Relaxed surfaces of AgMnVO4 (Pnma)

Miller indices refer to the conventional cell with roughly a = 9.8 Å, b = 6.9 Å, c = 5.5 Å. A slab's termination, or an adsorbate's site, needn't be the most stable one. Unless it was free, the lattice is the bulk crystal's, which may come from another functional.

A (010) slab with H added as an adsorbate (16 Ag, 1 H, 16 Mn, 64 O and 16 V atoms, net moment 1 μB), relaxed in r2SCAN+U with the first 34 atoms held:
113
Lattice="9.572 0 0 0 10.7269 0 0 0 28.2132" pbc="T T F"
O 1.506 3.792 5.991
O 1.063 8.655 6.264
O 5.499 5.035 6.389
O 5.667 10.276 6.442
Mn 0.327 5.24 6.531
Mn 0.374 10.471 6.626
O 1.618 1.162 7.106
Ag 3.612 0.005 7.36
V 1.828 2.877 7.409
O 8.195 5.219 7.454
Ag 3.547 5.545 7.453
V 6.407 5.419 7.702
V 1.705 8.079 7.749
O 8.294 10.444 7.691
V 6.484 0.008 7.789
O 1.311 6.364 7.906
Ag 7.975 8.141 7.887
O 3.358 8.389 7.877
Ag 7.991 2.858 7.96
O 3.376 3.189 7.962
O 6.109 1.648 8.107
O 6.042 7.033 8.144
O 0.711 3.505 8.588
O 5.98 4.371 9.008
O 0.932 9.02 8.958
O 5.937 9.774 9.107
Mn 4.795 2.676 9.415
Mn 4.767 8.07 9.453
Mn 9.511 5.23 9.551
Mn 9.339 10.499 9.742
O 3.626 0.881 9.768
O 3.71 6.244 9.85
O 8.545 1.625 9.906
O 8.521 7.01 9.875
Ag 1.445 2.648 10.856
V 3.051 0.06 11.126
O 3.628 3.734 11.132
Ag 6.164 5.272 11.08
O 1.316 5.584 11.118
Ag 1.418 7.986 11.149
O 3.603 9.117 11.116
O 1.287 0.253 11.195
O 6.125 2.296 11.164
V 7.871 2.474 11.222
O 8.47 4.122 11.158
V 3.084 5.399 11.157
O 6.117 7.635 11.186
V 7.862 7.799 11.231
Ag 6.148 10.666 11.183
O 8.402 9.456 11.272
O 3.675 0.836 12.502
O 3.642 6.208 12.543
O 8.436 1.681 12.602
O 8.488 6.954 12.559
Mn 4.712 8.025 12.734
Mn 4.719 2.607 12.802
Mn 0 5.189 12.825
Mn 0.088 0.013 13.015
O 1.16 3.488 13.113
O 5.897 4.287 13.146
O 5.926 9.7 13.233
O 1.053 8.906 13.279
O 5.953 6.824 14.349
V 1.72 2.736 14.534
O 8.233 4.951 14.499
V 6.488 5.163 14.466
O 3.491 8.366 14.477
O 1.195 1.069 14.615
O 5.913 1.411 14.65
O 3.486 2.923 14.555
Ag 8.26 8.01 14.569
V 1.733 8.14 14.64
O 8.275 10.375 14.621
V 6.53 10.506 14.599
Ag 8.155 2.594 14.71
Ag 3.307 5.295 14.675
O 1.237 6.458 14.691
Ag 3.416 0.031 14.8
O 1.082 3.605 15.823
O 5.764 4.48 15.845
Mn 4.978 7.859 15.826
O 5.951 9.596 15.933
O 1.212 8.971 15.998
Mn 4.883 2.586 16.21
Mn 9.554 5.423 16.197
Mn 0.108 0.003 16.45
O 8.35 7.123 16.645
O 8.466 1.67 16.757
O 4.115 0.771 16.98
O 3.9 6.863 17.15
O 3.468 3.703 17.483
O 8.328 4.362 17.502
O 8.37 9.681 17.774
Ag 6.431 0.175 17.864
V 3.196 5.387 17.881
O 1.375 5.655 17.908
O 1.583 0.454 17.951
V 7.951 2.761 18
Ag 6.448 5.46 17.999
V 8.188 8.022 18.105
O 6.154 2.561 18.189
Ag 1.267 2.823 18.21
V 3.226 0.356 18.387
H 0.844 6.189 18.551
O 6.583 7.697 18.765
Ag 1.652 8.612 18.905
O 3.661 9.433 18.929
Mn 4.625 7.65 18.996
O 9.444 7.507 19.138
Mn 4.572 3.267 19.252
O 4.27 5.426 19.341
O 8.826 2.447 19.351
O 3.605 1.536 19.559

A (010) slab with H added as an adsorbate (16 Ag, 1 H, 16 Mn, 64 O and 16 V atoms, net moment 1 μB), relaxed in r2SCAN+U with the first 34 atoms held:
113
Lattice="9.572 0 0 0 10.7269 0 0 0 28.2132" pbc="T T F"
O 1.506 3.792 5.991
O 1.063 8.655 6.264
O 5.499 5.035 6.389
O 5.667 10.276 6.442
Mn 0.327 5.24 6.531
Mn 0.374 10.471 6.626
O 1.618 1.162 7.106
Ag 3.612 0.005 7.36
V 1.828 2.877 7.409
O 8.195 5.219 7.454
Ag 3.547 5.545 7.453
V 6.407 5.419 7.702
V 1.705 8.079 7.749
O 8.294 10.444 7.691
V 6.484 0.008 7.789
O 1.311 6.364 7.906
Ag 7.975 8.141 7.887
O 3.358 8.389 7.877
Ag 7.991 2.858 7.96
O 3.376 3.189 7.962
O 6.109 1.648 8.107
O 6.042 7.033 8.144
O 0.711 3.505 8.588
O 5.98 4.371 9.008
O 0.932 9.02 8.958
O 5.937 9.774 9.107
Mn 4.795 2.676 9.415
Mn 4.767 8.07 9.453
Mn 9.511 5.23 9.551
Mn 9.339 10.499 9.742
O 3.626 0.881 9.768
O 3.71 6.244 9.85
O 8.545 1.625 9.906
O 8.521 7.01 9.875
Ag 1.437 2.648 10.84
V 3.044 0.054 11.117
O 6.13 2.306 11.15
O 3.633 3.729 11.123
Ag 6.179 5.264 11.089
O 1.325 5.588 11.119
Ag 1.432 7.978 11.13
O 3.605 9.115 11.122
O 1.282 0.248 11.173
V 7.878 2.482 11.225
O 8.482 4.123 11.156
V 3.092 5.393 11.157
O 6.116 7.627 11.199
V 7.859 7.795 11.233
Ag 6.144 10.686 11.157
O 8.407 9.458 11.291
O 3.654 0.85 12.489
O 3.662 6.186 12.55
O 8.421 1.692 12.618
O 8.478 6.949 12.559
Mn 4.737 2.604 12.786
Mn 4.707 7.986 12.776
Mn 0.057 5.234 12.876
Mn 0.027 10.688 12.952
O 1.177 3.491 13.087
O 5.931 4.273 13.157
O 5.89 9.682 13.172
O 1.107 8.912 13.262
O 1.146 1.033 14.516
O 5.83 1.435 14.533
V 1.699 2.698 14.49
O 8.286 4.901 14.52
V 6.547 5.073 14.514
O 6.005 6.736 14.477
Ag 8.229 8.023 14.549
V 6.446 10.531 14.529
O 3.465 2.887 14.553
O 1.208 6.428 14.594
V 1.746 8.095 14.619
O 3.516 8.296 14.557
O 8.2 10.377 14.61
Ag 3.371 5.296 14.693
Ag 3.295 10.67 14.683
Ag 8.164 2.532 14.799
O 1.076 3.535 15.802
O 5.743 9.721 15.848
O 5.908 4.248 15.87
Mn 5.108 7.82 15.986
O 1.18 8.906 15.976
Mn 4.795 2.522 16.113
Mn 0.091 5.389 16.246
Mn 0.005 0.047 16.329
O 8.499 7.087 16.579
O 3.971 6.373 16.793
O 8.28 1.683 16.922
O 1.74 0.625 17.372
O 4.553 1.092 17.606
O 8.527 4.369 17.639
O 8.368 9.67 17.656
Ag 6.548 0.164 17.833
O 3.65 3.718 17.77
O 1.54 5.715 17.784
Ag 6.458 5.333 17.929
V 7.991 8.012 17.929
V 3.187 5.413 17.979
O 6.196 7.692 18.032
Ag 1.505 2.947 18.181
V 3.068 0.162 18.285
V 8.18 2.818 18.265
Ag 1.307 8.049 18.396
O 3.287 9.194 18.697
O 6.572 2.901 18.988
Mn 4.694 2.53 19.134
Mn 4.555 7.76 19.092
O 8.831 7.524 19.255
O 9.333 2.399 19.385
O 3.759 5.994 19.485
O 3.263 1.257 19.881
H 2.518 1.359 20.479

A (010) slab (16 Ag, 16 Mn, 64 O and 16 V atoms), relaxed in r2SCAN+U with the first 34 atoms held:
112
Lattice="9.572 0 0 0 10.7269 0 0 0 28.2132" pbc="T T F"
O 1.506 3.792 5.991
O 1.063 8.655 6.264
O 5.499 5.035 6.389
O 5.667 10.276 6.442
Mn 0.327 5.24 6.531
Mn 0.374 10.471 6.626
O 1.618 1.162 7.106
Ag 3.612 0.005 7.36
V 1.828 2.877 7.409
O 8.195 5.219 7.454
Ag 3.547 5.545 7.453
V 6.407 5.419 7.702
V 1.705 8.079 7.749
O 8.294 10.444 7.691
V 6.484 0.008 7.789
O 1.311 6.364 7.906
Ag 7.975 8.141 7.887
O 3.358 8.389 7.877
Ag 7.991 2.858 7.96
O 3.376 3.189 7.962
O 6.109 1.648 8.107
O 6.042 7.033 8.144
O 0.711 3.505 8.588
O 5.98 4.371 9.008
O 0.932 9.02 8.958
O 5.937 9.774 9.107
Mn 4.795 2.676 9.415
Mn 4.767 8.07 9.453
Mn 9.511 5.23 9.551
Mn 9.339 10.499 9.742
O 3.626 0.881 9.768
O 3.71 6.244 9.85
O 8.545 1.625 9.906
O 8.521 7.01 9.875
Ag 1.438 2.658 10.882
V 3.05 0.062 11.127
O 3.626 3.734 11.138
Ag 6.18 5.278 11.071
O 1.321 5.587 11.125
Ag 1.43 7.987 11.139
O 3.603 9.121 11.128
O 1.285 0.256 11.181
O 6.129 2.31 11.161
V 7.877 2.483 11.218
O 8.488 4.121 11.159
V 3.088 5.4 11.161
O 6.114 7.635 11.199
V 7.858 7.8 11.23
Ag 6.146 10.691 11.152
O 8.409 9.457 11.281
O 3.654 0.852 12.504
O 8.444 1.674 12.592
O 3.645 6.206 12.551
O 8.482 6.955 12.557
Mn 4.727 2.609 12.808
Mn 4.707 8.002 12.784
Mn 0.056 5.243 12.882
Mn 0.076 10.714 12.975
O 5.917 4.299 13.127
O 1.162 3.498 13.15
O 5.891 9.702 13.168
O 1.108 8.921 13.279
O 5.961 6.788 14.443
O 8.252 4.948 14.52
V 6.509 5.128 14.477
Ag 8.23 8.014 14.55
V 6.479 10.53 14.522
O 1.175 1.053 14.602
O 5.866 1.438 14.568
V 1.709 2.723 14.56
O 3.474 2.904 14.592
O 1.184 6.452 14.63
V 1.736 8.113 14.642
O 3.501 8.312 14.571
O 8.23 10.367 14.575
Ag 8.166 2.598 14.661
Ag 3.337 5.298 14.682
Ag 3.372 10.714 14.786
O 5.825 4.333 15.823
O 5.824 9.676 15.84
O 1.089 3.573 15.871
Mn 5.034 7.821 15.994
O 1.172 8.929 16.006
Mn 4.851 2.547 16.174
Mn 0.021 5.402 16.264
Mn 9.569 10.722 16.33
O 8.414 7.106 16.608
O 8.392 1.697 16.713
O 3.869 6.36 16.813
O 4.067 0.826 17.128
O 8.313 4.361 17.561
O 8.253 9.702 17.639
Ag 6.367 0.178 17.783
O 1.41 0.521 17.784
O 3.48 3.692 17.828
Ag 6.381 5.467 17.812
O 1.424 5.703 17.854
V 7.882 8.057 17.939
V 7.95 2.748 18.009
V 3.075 5.402 18.001
O 6.073 7.767 18.049
O 6.158 2.541 18.243
V 2.964 0.201 18.319
Ag 1.235 2.875 18.268
Ag 1.183 8.059 18.41
O 3.176 9.212 18.619
Mn 4.408 7.778 19.094
Mn 4.469 2.57 19.195
O 8.846 2.375 19.333
O 8.702 7.581 19.281
O 3.694 5.975 19.495
O 3.304 1.112 19.735
